Relaxed structures: amorphous Si45Se55

A learned potential made each cell by melting and quenching, and DFT then relaxed it at 0 K.

A cell of the glass, with its volume free (55 Se and 45 Si atoms), relaxed in r2SCAN+rVV10:
100
Lattice="14.8612 0 0 0 14.8612 0 0 0 14.8612" pbc="T T T"
Si 11.342 9.885 0.033
Si 8.373 7.862 0.115
Se 12.228 13.603 0.115
Si 14.152 7.501 0.601
Si 0.874 9.229 0.615
Si 9.221 10.813 0.607
Se 1.509 12.917 0.616
Se 8.061 5.699 0.78
Si 12.72 11.547 0.988
Si 8.639 13.046 1.035
Se 6.355 13.002 1.195
Se 11.978 7.982 1.267
Si 0.172 11.26 1.505
Se 2.799 8.685 1.722
Se 14.82 5.691 1.833
Se 8.581 9.11 2.037
Si 11.548 13.91 2.307
Se 9.381 14.567 2.557
Se 11.604 11.701 2.991
Se 13.087 0.468 3.074
Se 11.153 3.573 3.318
Si 1.606 8.638 3.707
Si 0.052 6.851 3.845
Si 0.839 10.928 3.774
Si 13.283 8.471 4.17
Se 11.145 7.325 4.323
Se 5.558 8.597 4.282
Se 14.603 2.88 4.404
Se 2.935 11.79 4.404
Si 10.528 5.028 4.843
Si 12.398 1.966 4.864
Se 8.268 5.519 4.905
Si 3.457 8 5.034
Se 14.219 11.969 5.195
Se 9.101 9.928 5.282
Se 3.36 5.782 5.435
Si 1.042 5.765 5.736
Se 8.741 13.617 6.122
Si 0.635 3.548 6.348
Si 10.314 8.225 6.291
Si 13.886 8.552 6.455
Si 5.869 9.168 6.462
Si 2.467 11.075 6.517
Si 0.146 10.588 6.833
Si 8.514 11.481 6.839
Se 11.474 4.681 6.905
Si 8.627 6.645 6.884
Se 2.555 2.454 7.063
Se 6.237 11.305 7.071
Se 3.572 9.037 7.173
Se 0.346 7.011 7.551
Se 14.808 14.657 7.573
Se 11.949 8.883 7.721
Se 6.771 7.584 7.847
Se 8.299 2.902 7.918
Si 9.509 4.834 8.086
Se 3.157 12.565 8.084
Se 11.284 0.305 8.263
Se 14.259 3.291 8.285
Si 9.508 13.758 8.279
Si 0.956 1.643 8.469
Se 9.692 11.531 8.782
Si 1.035 13.095 8.794
Se 14.559 11.26 8.968
Si 9.669 1.603 9.252
Se 3.265 6.375 9.728
Se 8.199 14.807 9.849
Se 5.083 3.33 10.186
Si 10.044 4.893 10.336
Se 11.657 6.466 10.478
Se 1.7 1.374 10.624
Se 10.853 2.767 10.808
Si 1.304 14.005 10.908
Si 7.157 2.93 11.074
Si 4.818 5.387 11.084
Se 6.75 6.634 11.141
Si 8.157 4.943 11.691
Se 0.236 5.997 11.748
Si 2.368 6.827 11.779
Se 9.168 9.647 11.785
Se 2.696 9.103 11.891
Se 3.016 13 12.038
Se 14.398 13.355 12.215
Se 13.787 9.49 12.493
Se 6.251 11.816 12.452
Si 11.595 6.653 12.77
Se 3.745 5.574 13.116
Si 6.872 2.165 13.165
Si 13.822 7.271 13.161
Se 5.378 0.473 13.311
Si 1.057 9.904 13.252
Si 1.254 12.265 13.297
Si 10.201 8.439 13.436
Si 7.772 10.404 13.487
Se 8.952 13.865 13.762
Si 9 4.577 13.889
Se 11.304 4.684 13.901
Si 6.705 13.543 13.861
Se 6.428 8.657 14.085
Se 8.64 2.373 14.554

A cell of the glass, with its volume free (55 Se and 45 Si atoms), relaxed in r2SCAN+rVV10:
100
Lattice="14.1395 0 0 0 14.1395 0 0 0 14.1395" pbc="T T T"
Se 9.184 8.287 0.008
Si 5.504 10.361 0.087
Si 10.606 0.438 0.196
Si 5.9 3.217 0.193
Se 7.36 11.706 0.203
Si 12.381 3.422 0.561
Se 4.249 0.253 0.929
Si 7.541 1.63 0.921
Si 4.014 4.565 0.868
Si 9.193 4.643 0.914
Se 2.128 8.343 0.854
Si 13.875 5.215 0.987
Se 10.62 12.644 1.437
Si 1.819 4.549 1.77
Si 11.195 1.897 1.952
Si 9.061 2.715 2.228
Si 9.967 8.34 2.194
Si 6.104 0.496 2.277
Se 5.32 9.792 2.289
Se 4.797 6.149 2.356
Si 2.59 6.681 2.377
Si 7.195 11.099 2.386
Se 12.226 8.738 2.472
Si 9.67 6.032 2.815
Si 13.316 6.702 2.82
Si 11.298 13.989 3.144
Se 1.773 2.972 3.414
Se 8.991 10.046 3.461
Se 5.658 2.332 3.696
Se 6.753 12.951 3.718
Si 11.728 5.447 4.038
Se 7.704 5.656 3.975
Si 7.749 3.319 4.056
Si 1.185 7.321 4.094
Se 13.329 13.557 4.11
Se 12.037 3.117 4.236
Se 1.384 9.647 4.31
Se 9.94 13.608 4.95
Si 0.111 3.187 5
Si 1.916 5.94 5.803
Si 11.972 13.334 5.956
Se 1.014 1.353 6.101
Se 4.753 8.374 6.122
Si 2.735 9.682 6.109
Se 8.351 2.722 6.196
Se 11.954 6.099 6.227
Se 3.961 11.604 6.155
Si 14.035 5.054 6.363
Se 12.602 11.213 6.533
Se 5.064 4.721 6.571
Se 7.481 10.144 7.195
Si 7.262 4.401 7.266
Se 8.332 6.439 7.254
Se 11.58 0.982 7.357
Si 5.251 10.245 7.551
Si 4.471 6.62 7.744
Si 2.163 6.949 7.855
Se 1.802 9.247 8.143
Si 1.52 2.114 8.206
Si 0.307 4.14 8.46
Se 3.787 1.972 8.605
Si 11.66 10.894 8.596
Se 9.798 12.182 8.767
Se 11.268 8.653 8.869
Si 12.66 1.389 9.342
Si 8.293 10.54 9.309
Si 7.605 6.142 9.372
Se 7.332 3.885 9.494
Se 0.598 0.552 9.602
Se 12.556 3.648 9.647
Se 1.448 5.721 9.652
Se 5.575 7.212 9.652
Se 3.173 12.547 9.681
Si 4.753 10.85 9.857
Se 13.355 11.596 9.926
Si 3.882 0.515 10.403
Si 9.599 8.864 10.448
Se 6.779 11.658 10.591
Se 11.23 0.575 10.883
Se 8.952 6.759 11.048
Se 5.961 0.611 11.328
Se 2.086 8.488 11.406
Si 4.017 9.66 11.789
Si 12.514 11.393 12.032
Se 2.705 1.411 12.161
Se 10.264 11.764 12.334
Si 10.411 9.494 12.605
Si 12.396 0.478 12.844
Se 5.715 8.554 12.846
Se 12.662 9.249 12.789
Se 3.676 5.433 12.864
Se 14.085 6.048 12.986
Si 4.788 1.497 13.11
Se 8.636 0.852 13.21
Si 2.032 7.007 13.176
Se 3.738 11.42 13.244
Se 13.846 12.863 13.153
Se 13.774 2.232 13.321
Se 10.738 4.362 13.389
Se 7.26 5.068 13.817

A cell of the glass, with its volume free (55 Se and 45 Si atoms), relaxed in r2SCAN+rVV10:
100
Lattice="14.3077 0 0 0 14.3077 0 0 0 14.3077" pbc="T T T"
Si 10.81 1.828 0.441
Se 1.533 13.028 0.419
Si 6.936 12.175 0.68
Si 0.206 0.625 0.797
Si 12.325 6.7 0.75
Si 8.554 2.648 0.861
Si 12.215 0.045 1.107
Se 7.048 9.97 1.213
Si 4.738 10.319 1.2
Se 4.859 12.641 1.494
Se 8.905 13.053 1.498
Si 10.13 6.373 1.573
Se 12.127 3.247 1.764
Se 6.831 1.752 2.058
Se 0.067 10.401 2.23
Se 8.882 4.458 2.427
Se 1.079 1.6 2.65
Si 13.762 6.919 2.678
Si 1.267 8.546 2.868
Si 3.706 8.967 2.856
Se 5.281 7.292 3.025
Si 8.131 0.17 3.078
Se 9.861 7.759 3.331
Se 0.213 4.866 3.417
Si 11.964 14.121 3.444
Si 10.649 3.294 3.519
Se 11.613 11.975 4.136
Si 14.097 0.516 4.217
Si 10.068 1.052 4.153
Si 11.888 7.051 4.271
Si 13.788 11.219 4.307
Se 3.754 10.706 4.383
Se 6.764 13.494 4.58
Si 3.955 7.15 4.924
Se 0.902 12.946 4.895
Si 1.494 8.118 5.134
Si 11.472 4.79 5.155
Si 1.257 5.786 5.298
Se 3.38 4.949 5.356
Si 13.897 9.339 5.775
Se 0.167 1.878 6.03
Se 11.8 8.45 6.077
Si 3.042 9.497 6.227
Si 7.446 0.47 6.341
Se 9.738 0.666 6.386
Si 13.071 3.643 6.488
Se 6.468 2.523 6.618
Se 9.619 4.984 6.555
Se 4.784 8.151 6.859
Se 0.132 5.296 7.231
Se 3.234 1.551 7.772
Si 0.138 10.309 7.795
Se 2.335 10.994 7.854
Se 13.069 12.153 7.869
Se 6.559 13.659 8.099
Si 5.441 1.356 8.308
Se 12.072 2.755 8.353
Si 10.576 4.442 8.592
Se 9.66 10.805 8.58
Se 11.79 6.208 9.386
Se 14.043 8.664 9.372
Si 11.633 11.523 9.513
Se 0.431 0.401 9.743
Si 2.195 1.84 9.804
Se 8.767 3.664 9.808
Se 6.287 10.569 10.007
Se 8.264 7.64 10.102
Se 1.184 3.862 10.246
Se 4.287 5.998 10.326
Si 8.484 9.917 10.376
Se 5.95 1.845 10.475
Si 12.818 9.969 10.756
Se 11.313 13.383 10.796
Si 10.325 7.086 10.884
Se 3.508 12.53 11.2
Si 3.902 2.189 11.398
Si 3.081 4.39 11.411
Se 0.047 11.199 11.873
Si 0.449 0.263 12.012
Si 9.431 3.572 12.017
Si 5.453 11.473 11.959
Si 11.253 8.886 12.103
Se 2.66 8.994 12.212
Si 3.825 7.036 12.301
Si 13.015 12.983 12.312
Se 9.482 10.363 12.383
Se 10.971 1.946 12.469
Si 10.286 5.631 12.646
Se 7.072 12.853 12.806
Si 2.537 13.852 12.821
Se 7.508 3.2 13.237
Se 12.507 5.327 13.244
Se 5.728 7.754 13.297
Si 4.568 9.728 13.271
Se 0.261 2.134 13.369
Se 2.691 5.394 13.425
Se 3.942 1.233 13.471
Se 8.861 6.773 14.062
Se 12.21 8.847 14.23
Se 11.956 12.416 14.278

A cell of the glass, with its volume free (55 Se and 45 Si atoms), relaxed in r2SCAN+rVV10:
100
Lattice="14.3354 0 0 0 14.3354 0 0 0 14.3354" pbc="T T T"
Si 1.455 13.64 0.198
Se 7.688 2.962 0.3
Se 2.686 8.348 0.455
Se 13.038 8.779 0.67
Se 0.756 11.513 0.721
Se 6.974 13.541 0.68
Si 0.589 7.438 0.885
Se 12.06 0.545 0.984
Se 4.278 1.87 0.951
Se 9.503 10.215 1.226
Si 4.972 12.583 1.293
Si 14.294 0.598 1.381
Se 0.91 2.69 1.634
Se 9.199 6.245 1.645
Si 8.192 8.31 1.555
Si 3.286 14.227 1.576
Si 13.297 3.909 1.984
Si 12.031 2.111 2.681
Se 5.61 11.048 2.88
Se 0.847 6.825 3.032
Se 9.862 2.728 3.081
Si 12.988 5.872 3.25
Se 6.956 8.2 3.457
Si 0.251 14.196 3.561
Si 8.256 6.348 3.721
Se 2.571 14.32 3.791
Se 13.757 12.21 4.402
Se 13.104 1.334 4.591
Se 6.909 4.736 4.599
Se 2.648 10.096 4.637
Se 6.174 14.308 4.695
Si 5.842 12.069 4.962
Se 10.068 6.76 5.053
Si 10.007 2.591 5.351
Si 13.309 5.149 5.486
Se 12.564 9.01 5.642
Se 9.424 10.385 5.735
Si 1.039 11.295 5.726
Se 9.855 0.435 6.102
Se 1.025 4.236 6.053
Si 3.908 11.285 6.144
Si 8.22 3.8 6.272
Si 7.603 0.418 6.466
Si 7.47 11.294 6.507
Si 11.61 3.863 6.568
Si 9.159 8.229 6.581
Si 13.345 7.145 6.755
Se 6.939 7.726 6.935
Se 2.324 12.698 6.986
Si 14.138 9.841 7.098
Se 6.756 2.361 7.323
Se 1.059 7.935 7.437
Si 9.775 4.86 7.782
Si 0.383 3.2 7.948
Se 1.709 1.374 8.03
Se 12.605 2.34 7.956
Si 6.594 9.732 7.981
Se 7.419 13.057 7.997
Se 4.371 10.154 8.147
Si 10.109 7.134 8.432
Se 12.337 7.164 8.837
Se 10.859 10.899 8.901
Si 13.219 10.725 9.144
Se 13.767 12.965 9.251
Se 6.61 5.306 9.445
Se 9.773 3.408 9.623
Se 0.195 4.494 9.833
Se 3.196 6.594 10.144
Si 7.469 9.291 10.198
Si 2.071 1.414 10.278
Se 3.672 3.019 10.486
Si 9.347 7.836 10.529
Si 8.215 4.488 10.853
Si 2.211 4.685 10.895
Se 2.849 13.715 10.929
Si 5.283 6.313 11.003
Se 5.486 8.64 11.133
Si 10.483 11.205 11.125
Si 13.925 10.314 11.424
Si 13.536 12.596 11.512
Se 0.259 1.674 11.646
Se 1.884 10.154 11.552
Se 8.09 11.241 11.599
Se 13.801 6.873 11.78
Se 6.196 1.338 11.978
Se 9.165 6.161 12.076
Si 10.622 9.088 12.062
Se 11.327 13.046 12.191
Si 1.006 13.943 12.277
Si 6.934 3.445 12.519
Si 12.839 8.691 12.736
Se 5.453 5.187 12.987
Se 1.952 4.58 13.165
Si 8.811 9.671 13.45
Si 0.056 5.757 13.667
Se 4.384 11.422 13.698
Si 2.311 10.378 13.83
Se 6.965 8.477 13.987
Se 12.563 4.51 14.193
Si 6.227 1.221 14.267

A cell of the glass, with its volume free (55 Se and 45 Si atoms), relaxed in r2SCAN+rVV10:
100
Lattice="14.2427 0 0 0 14.2427 0 0 0 14.2427" pbc="T T T"
Se 3.655 12.56 0.053
Si 12.674 2.828 0.252
Se 3.891 8.9 0.337
Se 13.397 12.635 0.251
Si 2.407 10.702 0.426
Si 7.14 11.476 0.364
Si 10.884 0.519 0.501
Se 11.027 8.868 0.814
Si 11.03 12.446 0.779
Se 8.595 0.965 1.005
Se 7.749 4.248 1.14
Se 7.333 7.853 1.087
Si 5.214 11.901 1.653
Se 1.988 3.329 1.804
Se 4.653 5.786 2.019
Se 11.863 1.852 2.13
Se 1.151 7.228 2.186
Si 3.392 7.71 2.249
Se 1.65 10.928 2.581
Se 6.139 13.706 2.771
Si 1.173 5.108 3.008
Si 10.55 9.239 3.001
Se 8.59 10.399 3.326
Si 3.845 10.89 3.349
Se 13.218 4.684 3.463
Se 4.906 2.61 3.597
Se 12.463 10.21 3.783
Si 4.525 4.824 4.091
Se 4.27 8.768 4.078
Se 10.58 7.301 4.243
Se 10.296 13.655 4.222
Se 2.44 5.116 4.953
Si 9.273 11.747 5.046
Si 5.678 13.52 4.98
Si 12.261 8.454 5.27
Se 6.044 5.967 5.396
Se 4.011 11.999 5.374
Si 4.995 1.451 5.595
Se 8.513 2.686 5.634
Si 13.3 5.151 5.681
Se 14.15 7.27 5.904
Si 9.341 0.537 6.02
Si 7.673 13.031 6.232
Se 11.228 4.846 6.562
Se 8.21 8.798 6.696
Si 6.576 2.565 6.832
Se 0.19 3.497 6.828
Si 9.892 10.363 6.857
Se 3.217 1.187 7.042
Si 5.941 4.758 7.338
Se 11.869 9.322 7.329
Si 11.134 1.019 7.512
Se 12.449 13.377 7.581
Si 12.329 3.147 7.659
Se 3.808 5.006 8.241
Se 7.119 12.242 8.317
Se 6.702 1.439 8.841
Si 9.257 11.54 8.766
Si 8.329 8.144 8.891
Si 4.408 1.44 8.995
Se 9.201 6.01 9.106
Si 6.955 5.656 9.252
Si 10.992 13.012 9.348
Se 6.14 7.772 9.501
Se 10.143 0.906 9.588
Se 0.171 6.659 9.75
Se 12.372 3.351 10
Si 4.152 3.523 9.958
Se 1.778 3.014 10.127
Si 9.277 9.783 10.292
Se 3.744 14.127 10.545
Si 14.162 4.582 10.64
Se 11.553 9.573 10.699
Se 0.007 14.045 10.744
Se 2.29 9.504 11.05
Si 6.166 4.375 11.133
Si 1.856 0.953 11.346
Si 11.705 11.821 11.27
Si 1.061 7.694 11.661
Se 8.073 3.223 11.78
Se 8.577 13.745 11.992
Si 13.789 12.314 12.277
Si 8.559 10.261 12.473
Se 6.337 10.722 12.509
Se 9.303 6.564 12.716
Si 0.99 10.473 12.743
Se 5.514 5.784 12.801
Se 2.159 6.066 12.842
Se 11.458 1.766 12.889
Si 0.323 4.725 12.921
Si 10 12.1 12.88
Se 13.856 8.668 13.129
Se 2.153 1.17 13.57
Se 5.663 1.206 13.675
Si 7.485 2.554 13.912
Si 9.047 8.508 13.945
Si 7.281 13.729 13.882
Si 7.492 6.033 13.962
Si 0.733 2.844 14.197
Se 12.702 5.166 14.2

A cell of the glass, with its volume free (55 Se and 45 Si atoms), relaxed in r2SCAN+rVV10:
100
Lattice="14.0569 0 0 0 14.0569 0 0 0 14.0569" pbc="T T T"
Se 11.533 2.901 0.4
Si 10.143 1.171 1.022
Se 6.58 6.719 0.968
Se 13.431 13.452 1.004
Se 4.786 10.95 1.233
Se 10.191 11.464 1.403
Si 5.337 13.136 1.634
Si 6.987 3.266 1.884
Si 11.351 13.4 1.895
Se 3.43 0.099 2.408
Si 7.754 5.379 2.43
Se 10.049 5.505 2.401
Si 8.395 1.565 2.533
Se 4.863 3.329 2.799
Si 7.28 13.575 2.975
Se 1.423 10.909 3.199
Si 8.766 11.769 3.173
Se 7.492 9.859 3.42
Se 12.253 8.87 3.497
Se 12.678 3.324 3.897
Se 1.442 5.398 3.878
Si 2.767 12.623 3.952
Si 10.512 4.062 4.145
Se 11.896 13.566 4.122
Se 7.127 6.036 4.541
Se 3.802 8.176 4.478
Se 9.068 2.355 4.607
Si 5.278 4.709 4.567
Si 1.892 9.47 4.947
Si 10.37 12.068 4.91
Si 3.34 6.004 4.963
Se 4.465 11.541 5.016
Se 6.691 14.037 5.136
Si 13.787 8.485 5.151
Si 11.234 9.912 5.288
Se 1.575 13.956 5.369
Si 0.123 6.227 5.62
Si 7.677 10.026 5.716
Si 12.832 4.362 5.946
Se 5.471 3.08 6.222
Se 10.7 5.111 6.184
Se 9.517 8.8 6.319
Si 7.531 12.308 6.396
Si 2.955 10.818 6.637
Se 12.913 9.742 6.859
Se 2.088 3.044 7.012
Se 6.246 8.767 7.035
Se 9.693 12.788 6.997
Si 2.695 5.246 7.097
Si 2.403 13.044 7.306
Se 13.183 0.883 7.597
Si 13.911 3.096 7.694
Se 1.065 6.663 7.742
Si 4.771 10.239 8.036
Si 6.221 4.104 8.086
Se 8.094 5.346 8.09
Si 5.926 12.294 8.116
Se 4.381 14.008 8.09
Se 4.579 5.822 8.434
Se 10.286 2.049 8.867
Si 0.763 13.829 8.862
Si 8.803 3.665 9.504
Se 6.754 2.561 9.655
Se 0.111 11.829 9.747
Se 8.533 8.801 9.85
Se 7.285 12.519 9.962
Si 13.803 3.236 10.055
Si 4.835 9.793 10.328
Si 1.223 1.419 10.496
Se 3.353 2.286 10.521
Se 12.231 8.221 10.453
Si 11.49 2.898 10.652
Si 7.074 10.34 10.704
Si 4.185 5.958 10.754
Se 10.577 11.618 10.809
Se 1.483 8.722 10.973
Si 10.351 9.332 11.11
Se 10.024 4.639 11.168
Si 3.594 8.102 11.339
Se 0.645 4.904 11.36
Se 6.337 5.913 11.496
Se 3.876 11.553 11.504
Si 2.855 4.242 11.594
Si 12.706 11.991 11.575
Se 1.192 0.623 12.616
Si 11.438 1.557 12.588
Si 12.47 8.444 12.756
Si 13.084 13.97 12.831
Se 9.437 0.477 12.983
Se 7.301 10.415 12.951
Se 10.223 8.48 13.248
Si 5.399 11.647 13.207
Se 13.238 10.569 13.256
Si 1.594 9.038 13.41
Se 3.912 8.04 13.548
Si 5.732 5.134 13.558
Se 5.749 13.889 13.571
Se 7.004 3.238 13.682
Se 3.513 4.395 13.795
Se 13.865 7.235 13.978
